Relaxed structures: R-3m PtCoO2(01-12) on P63/mmc CuScO2(10-10)

4 cells of PtCoO2(01-12) on 2 of CuScO2(10-10), with [01-1-1] along [1-210]; the film is strained by +4.3% and +1.0% in the plane and −1.8% along its normal. The learned potential PET-MAD placed the film on the substrate, for up to three pairs of terminations. DFT then relaxed up to 6 Å on each side of the interface, with the rest of the substrate held and the rest of the film rigid, and the same atoms of each slab alone.

The interface (20 Co, 28 Cu, 96 O, 20 Pt and 28 Sc atoms), relaxed in r2SCAN+rVV10:
192
Lattice="6.4243 0 0 0 11.3781 0 0 0 43.2" pbc="T T F"
O 1.606 1.024 6.753
O 4.818 1.024 6.753
Cu 1.605 2.839 6.794
Cu 4.817 2.839 6.794
O 1.598 4.655 6.762
O 4.81 4.655 6.762
Sc 3.211 0.205 7.627
Sc 6.424 0.205 7.627
Sc 3.204 5.48 7.629
Sc 6.416 5.48 7.629
O 1.606 6.707 8.483
O 4.818 6.707 8.483
O 1.609 10.358 8.484
O 4.822 10.358 8.484
Cu 1.608 8.532 8.625
Cu 4.82 8.532 8.625
O 0.001 1.018 9.489
O 3.213 1.018 9.489
Cu 0 2.844 9.492
Cu 3.212 2.844 9.492
O 3.21 4.671 9.491
O 6.422 4.671 9.491
Sc 1.604 5.744 10.363
Sc 4.816 5.744 10.363
Sc 1.607 11.324 10.361
Sc 4.819 11.324 10.361
O 3.211 6.718 11.298
O 6.423 6.718 11.298
Cu 0 8.534 11.268
Cu 3.212 8.534 11.268
O 0.001 10.351 11.298
O 3.213 10.351 11.298
O 1.606 1.02 12.2
O 4.818 1.02 12.2
Cu 1.606 2.845 12.2
Cu 4.818 2.845 12.2
O 1.606 4.669 12.2
O 4.818 4.669 12.2
Sc 0 0 13.127
Sc 3.212 0 13.127
Sc 0 5.689 13.127
Sc 3.212 5.689 13.127
O 1.606 6.709 14.054
O 4.818 6.709 14.054
Cu 1.606 8.534 14.054
Cu 4.818 8.534 14.054
O 1.606 10.358 14.054
O 4.818 10.358 14.054
O 0 1.02 14.982
O 3.212 1.02 14.982
Cu 0 2.845 14.982
Cu 3.212 2.845 14.982
O 0 4.669 14.982
O 3.212 4.669 14.982
Sc 1.606 0 15.909
Sc 4.818 0 15.909
Sc 1.606 5.689 15.909
Sc 4.818 5.689 15.909
O 0 6.709 16.836
O 3.212 6.709 16.836
Cu 0 8.534 16.836
Cu 3.212 8.534 16.836
O 0 10.358 16.836
O 3.212 10.358 16.836
O 1.606 1.02 17.764
O 4.818 1.02 17.764
Cu 1.606 2.845 17.764
Cu 4.818 2.845 17.764
O 1.606 4.669 17.764
O 4.818 4.669 17.764
Sc 0 0 18.691
Sc 3.212 0 18.691
Sc 0 5.689 18.691
Sc 3.212 5.689 18.691
O 1.606 6.709 19.618
O 4.818 6.709 19.618
Cu 1.606 8.534 19.618
Cu 4.818 8.534 19.618
O 1.606 10.358 19.618
O 4.818 10.358 19.618
O 3.214 1.028 20.522
O 6.415 1.028 20.529
Cu 3.212 2.844 20.527
Cu 6.418 2.844 20.521
O 3.214 4.66 20.52
O 6.415 4.659 20.527
Sc 1.613 0.035 21.453
Sc 4.8 0.009 21.461
Sc 1.613 5.651 21.452
Sc 4.8 5.677 21.46
O 0.011 6.678 22.334
Cu 0.007 8.531 22.344
O 0.011 10.383 22.333
O 3.185 6.702 22.371
Cu 3.17 8.531 22.39
O 3.184 10.36 22.369
O 1.636 1.034 23.341
O 4.773 1.042 23.302
Cu 1.647 2.841 23.251
Cu 4.774 2.841 23.258
O 1.637 4.647 23.337
O 4.774 4.639 23.298
Sc 6.405 0.013 24.164
Sc 6.406 5.666 24.162
Sc 3.213 5.758 24.286
Sc 3.212 11.299 24.286
Cu 1.391 8.527 24.497
Cu 4.986 8.527 24.601
O 4.882 6.765 24.748
O 4.881 10.289 24.743
O 1.496 6.774 25.012
O 1.495 10.28 25.012
O 3.096 2.836 26.423
O 3.129 0.094 26.466
O 3.129 5.579 26.465
O 3.097 8.526 26.5
Co 1.955 1.462 26.941
Pt 5.07 2.836 26.895
Co 1.955 4.21 26.941
Co 1.933 7.061 26.875
Co 1.934 9.99 26.875
Pt 5.081 0.09 26.986
Pt 5.08 5.582 26.985
Pt 5.021 8.526 27.081
O 0.683 8.526 27.349
O 0.692 0.043 27.363
O 0.681 2.836 27.354
O 0.692 5.629 27.363
O 2.339 7.101 28.731
O 2.339 9.95 28.731
O 2.351 1.42 28.767
O 2.351 4.252 28.766
Pt 4.348 1.423 29.238
Co 1.129 2.836 29.208
Pt 4.348 4.249 29.238
Co 1.136 5.678 29.2
Co 1.139 8.525 29.185
Co 1.136 11.373 29.2
Pt 4.332 7.094 29.254
Pt 4.332 9.956 29.255
O 6.347 1.42 29.686
O 6.347 4.252 29.686
O 6.345 7.096 29.682
O 6.345 9.954 29.682
O 1.594 2.836 31.046
O 1.595 5.682 31.042
O 1.595 8.525 31.036
O 1.595 11.368 31.042
Co 0.384 1.413 31.512
Pt 3.595 2.836 31.51
Co 0.384 4.258 31.512
Pt 3.595 5.681 31.51
Co 0.384 7.102 31.512
Pt 3.595 8.525 31.51
Co 0.384 9.947 31.512
Pt 3.595 11.37 31.51
O 5.612 2.835 31.985
O 5.612 5.679 31.985
O 5.612 8.524 31.985
O 5.612 11.368 31.985
O 0.855 1.412 33.333
O 0.855 4.257 33.333
O 0.855 7.101 33.333
O 0.855 9.946 33.333
Pt 2.863 1.412 33.763
Co 6.083 2.833 33.821
Pt 2.863 4.256 33.763
Co 6.083 5.678 33.821
Pt 2.863 7.101 33.763
Co 6.083 8.523 33.821
Pt 2.863 9.946 33.763
Co 6.083 11.367 33.821
O 4.882 1.411 34.256
O 4.882 4.256 34.256
O 4.882 7.1 34.256
O 4.882 9.945 34.256
O 0.093 2.833 35.695
O 0.093 5.678 35.695
O 0.093 8.522 35.695
O 0.093 11.367 35.695
Pt 2.147 2.836 36.017
Pt 2.147 5.68 36.017
Pt 2.147 8.525 36.017
Pt 2.147 11.369 36.017
Co 5.209 1.41 36.06
Co 5.209 4.254 36.06
Co 5.209 7.099 36.06
Co 5.209 9.943 36.06
O 4.079 2.832 36.494
O 4.079 5.677 36.494
O 4.079 8.521 36.494
O 4.079 11.366 36.494

The strained slab of R-3m PtCoO2(01-12) alone (20 Co, 40 O and 20 Pt atoms), relaxed in r2SCAN+rVV10:
80
Lattice="6.4243 0 0 0 11.3781 0 0 0 23.04" pbc="T T F"
O 3.109 2.833 6.509
O 3.109 5.678 6.509
O 3.109 8.522 6.509
O 3.109 11.367 6.509
Co 1.991 1.411 6.96
Pt 5.043 2.833 6.993
Co 1.991 4.255 6.959
Pt 5.043 5.678 6.993
Co 1.991 7.1 6.96
Pt 5.043 8.522 6.993
Co 1.991 9.944 6.959
Pt 5.043 11.367 6.993
O 0.686 2.833 7.344
O 0.686 5.678 7.344
O 0.686 8.522 7.344
O 0.686 11.367 7.344
O 2.323 1.411 8.771
O 2.323 4.255 8.771
O 2.323 7.1 8.771
O 2.323 9.944 8.771
Co 1.106 2.833 9.198
Co 1.106 5.678 9.198
Co 1.106 8.522 9.198
Co 1.106 11.367 9.198
Pt 4.315 1.411 9.255
Pt 4.315 4.255 9.255
Pt 4.315 7.1 9.255
Pt 4.315 9.944 9.255
O 6.318 1.411 9.688
O 6.318 4.255 9.688
O 6.318 7.1 9.688
O 6.318 9.944 9.688
O 1.562 2.833 11.049
O 1.562 5.678 11.049
O 1.562 8.522 11.049
O 1.562 11.367 11.049
Co 0.353 1.411 11.52
Pt 3.565 2.833 11.519
Co 0.353 4.255 11.52
Pt 3.565 5.678 11.519
Co 0.353 7.1 11.52
Pt 3.565 8.522 11.519
Co 0.353 9.944 11.52
Pt 3.565 11.367 11.519
O 5.582 2.832 11.994
O 5.582 5.677 11.994
O 5.582 8.521 11.994
O 5.582 11.366 11.994
O 0.825 1.41 13.341
O 0.825 4.254 13.341
O 0.825 7.099 13.341
O 0.825 9.943 13.341
Pt 2.833 1.409 13.771
Co 6.053 2.831 13.83
Pt 2.833 4.254 13.771
Co 6.053 5.675 13.83
Pt 2.833 7.098 13.771
Co 6.053 8.52 13.83
Pt 2.833 9.943 13.771
Co 6.053 11.364 13.83
O 4.852 1.409 14.264
O 4.852 4.253 14.264
O 4.852 7.098 14.264
O 4.852 9.942 14.264
O 0.062 2.831 15.704
O 0.062 5.675 15.704
O 0.062 8.52 15.704
O 0.062 11.364 15.704
Pt 2.117 2.833 16.025
Pt 2.117 5.677 16.025
Pt 2.117 8.522 16.025
Pt 2.117 11.366 16.025
Co 5.179 1.407 16.068
Co 5.179 4.252 16.068
Co 5.179 7.096 16.068
Co 5.179 9.941 16.068
O 4.049 2.829 16.503
O 4.049 5.674 16.503
O 4.049 8.518 16.503
O 4.049 11.363 16.503
